Relaxed structures: P-3m1 BaMg2Sb2(0001) on R-3m KDyS2(0001)

3 cells of BaMg2Sb2(0001) on 4 of KDyS2(0001), with [01-10] along [1-210]; the film is strained by −2.8% and −2.8% in the plane and +1.9% along its normal. The learned potential PET-MAD placed the film on the substrate, for up to three pairs of terminations. DFT then relaxed up to 6 Å on each side of the interface, with the rest of the substrate held and the rest of the film rigid, and the same atoms of each slab alone.

The interface (9 Ba, 12 Dy, 12 K, 18 Mg, 24 S and 18 Sb atoms), relaxed in r2SCAN+rVV10:
93
Lattice="-8.0367 0 0 4.0184 -6.96 0 0 0 60.48" pbc="T T F"
K -2.035 -3.496 7.077
K -4.044 -0.016 7.077
S -0.008 -4.644 8.918
S -2.017 -1.163 8.918
S -4.014 -4.636 8.955
S -6.024 -1.156 8.955
Dy -2.031 -5.811 10.445
Dy 2.023 -5.794 10.399
Dy -4.04 -2.331 10.445
Dy 0.014 -2.314 10.399
S 0.014 -6.95 11.915
S -1.995 -3.47 11.915
S 1.993 -3.488 11.916
S -0.016 -0.008 11.916
K -4.018 -4.64 14.047
K 0 -4.64 14.047
K -6.028 -1.16 14.047
K -2.009 -1.16 14.047
S -2.009 -5.8 16.202
S 2.009 -5.8 16.202
S -4.018 -2.32 16.202
S 0 -2.32 16.202
Dy -2.009 -3.48 17.684
Dy 2.009 -3.48 17.684
Dy -4.018 0 17.684
Dy 0 0 17.684
S -4.018 -4.64 19.167
S 0 -4.64 19.167
S -6.028 -1.16 19.167
S -2.009 -1.16 19.167
K -2.009 -5.8 21.322
K 2.009 -5.8 21.322
K -4.018 -2.32 21.322
K 0 -2.32 21.322
S -6.014 -3.485 23.466
S -2.003 -3.487 23.475
S -8.022 -0.005 23.468
S -4.025 -0.012 23.484
Dy 0.027 -4.635 24.948
Dy -1.983 -1.155 24.947
Dy -4.022 -4.657 24.952
Dy -6.05 -1.189 24.978
S -2 -5.835 26.448
S 2.045 -5.777 26.427
S -4.026 -2.33 26.426
S -0.011 -2.333 26.45
K 0.118 -6.949 28.238
K -2.078 -3.552 28.239
Mg 2.182 -3.869 30.565
Mg -1.909 -6.258 30.962
Mg -1.742 -1.534 31.026
Sb -0.461 -3.938 31.488
Sb -4.485 -1.605 31.477
Sb 3.488 -6.133 31.594
Ba -3.165 -3.885 33.849
Ba 0.876 -1.597 33.835
Ba 0.847 -6.206 33.851
Sb -1.82 -6.218 36.076
Sb 2.199 -3.898 36.076
Sb -1.82 -1.578 36.076
Mg 3.537 -6.218 36.994
Mg -0.481 -3.898 36.994
Mg -4.499 -1.578 36.994
Mg -1.819 -6.218 38.988
Mg 2.199 -3.898 38.988
Mg -1.819 -1.578 38.988
Sb 3.537 -6.218 39.907
Sb -0.481 -3.898 39.907
Sb -4.499 -1.578 39.907
Ba 0.859 -6.218 42.145
Ba -3.159 -3.898 42.145
Ba 0.859 -1.578 42.145
Sb -1.82 -6.218 44.382
Sb 2.199 -3.898 44.382
Sb -1.82 -1.578 44.382
Mg 3.537 -6.218 45.3
Mg -0.481 -3.898 45.3
Mg -4.499 -1.578 45.3
Mg -1.819 -6.218 47.294
Mg 2.199 -3.898 47.294
Mg -1.819 -1.578 47.294
Sb 3.537 -6.218 48.213
Sb -0.481 -3.898 48.213
Sb -4.499 -1.578 48.213
Ba 0.861 -6.218 50.447
Ba -3.158 -3.898 50.447
Ba 0.861 -1.578 50.447
Sb -1.821 -6.223 52.785
Sb 2.198 -3.903 52.785
Sb -1.821 -1.583 52.785
Mg 3.535 -6.221 53.405
Mg -0.483 -3.901 53.405
Mg -4.502 -1.581 53.405

The strained slab of P-3m1 BaMg2Sb2(0001) alone (9 Ba, 18 Mg and 18 Sb atoms), relaxed in r2SCAN+rVV10:
45
Lattice="-8.0367 0 0 4.0184 -6.96 0 0 0 35.84" pbc="T T F"
Mg -1.8 -6.237 6.658
Mg 2.217 -3.918 6.659
Mg -1.801 -1.6 6.657
Sb 3.556 -6.239 7.288
Sb -0.461 -3.918 7.292
Sb -4.478 -1.598 7.288
Ba 0.88 -6.239 9.624
Ba -3.138 -3.919 9.624
Ba 0.879 -1.598 9.62
Sb -1.797 -6.238 11.854
Sb 2.221 -3.918 11.854
Sb -1.797 -1.598 11.854
Mg 3.56 -6.239 12.772
Mg -0.459 -3.918 12.772
Mg -4.477 -1.599 12.772
Mg -1.797 -6.239 14.766
Mg 2.222 -3.919 14.766
Mg -1.796 -1.599 14.766
Sb 3.56 -6.239 15.685
Sb -0.458 -3.919 15.685
Sb -4.477 -1.599 15.685
Ba 0.882 -6.238 17.923
Ba -3.137 -3.918 17.923
Ba 0.882 -1.598 17.923
Sb -1.797 -6.238 20.16
Sb 2.221 -3.918 20.16
Sb -1.797 -1.598 20.16
Mg 3.56 -6.239 21.078
Mg -0.459 -3.918 21.078
Mg -4.477 -1.599 21.078
Mg -1.797 -6.239 23.072
Mg 2.222 -3.919 23.072
Mg -1.796 -1.599 23.072
Sb 3.56 -6.239 23.991
Sb -0.458 -3.919 23.991
Sb -4.477 -1.599 23.991
Ba 0.883 -6.239 26.224
Ba -3.135 -3.919 26.224
Ba 0.883 -1.599 26.224
Sb -1.798 -6.244 28.562
Sb 2.22 -3.924 28.562
Sb -1.798 -1.604 28.562
Mg 3.558 -6.242 29.183
Mg -0.461 -3.922 29.183
Mg -4.479 -1.602 29.183
